Relaxed crystal structures

CoFeO(PO4) (C2/c), relaxed in r2SCAN:
{"group": "C2/c", "cell": {"a": 7.581, "b": 7.541, "c": 7.283, "beta": 122.68}, "sites": [["Co", "4b", 0, 0.5, 0], ["Fe", "4c", 0.25, 0.25, 0], ["P", "4e", 0, 0.1292, 0.25], ["O", "8f", 0.1874, 0.0099, 0.4019], ["O", "8f", 0.0656, 0.2498, 0.127], ["O", "4e", 0, 0.6422, 0.25]]}

CoVO(PO4) (C2/c), relaxed in r2SCAN:
{"group": "C2/c", "cell": {"a": 7.577, "b": 7.523, "c": 7.294, "beta": 122.44}, "sites": [["Co", "4b", 0, 0.5, 0], ["V", "4c", 0.25, 0.25, 0], ["P", "4e", 0, 0.1288, 0.25], ["O", "8f", 0.1866, 0.0089, 0.4022], ["O", "8f", 0.0693, 0.2504, 0.1311], ["O", "4e", 0, 0.6515, 0.25]]}

CoFeO(AsO4) (C2/c), relaxed in r2SCAN:
{"group": "C2/c", "cell": {"a": 7.821, "b": 7.743, "c": 7.466, "beta": 123.63}, "sites": [["Co", "4b", 0, 0.5, 0], ["Fe", "4c", 0.25, 0.25, 0], ["As", "4e", 0, 0.1336, 0.25], ["O", "8f", 0.1998, 0.0085, 0.4252], ["O", "8f", 0.0828, 0.2645, 0.1331], ["O", "4e", 0, 0.6512, 0.25]]}
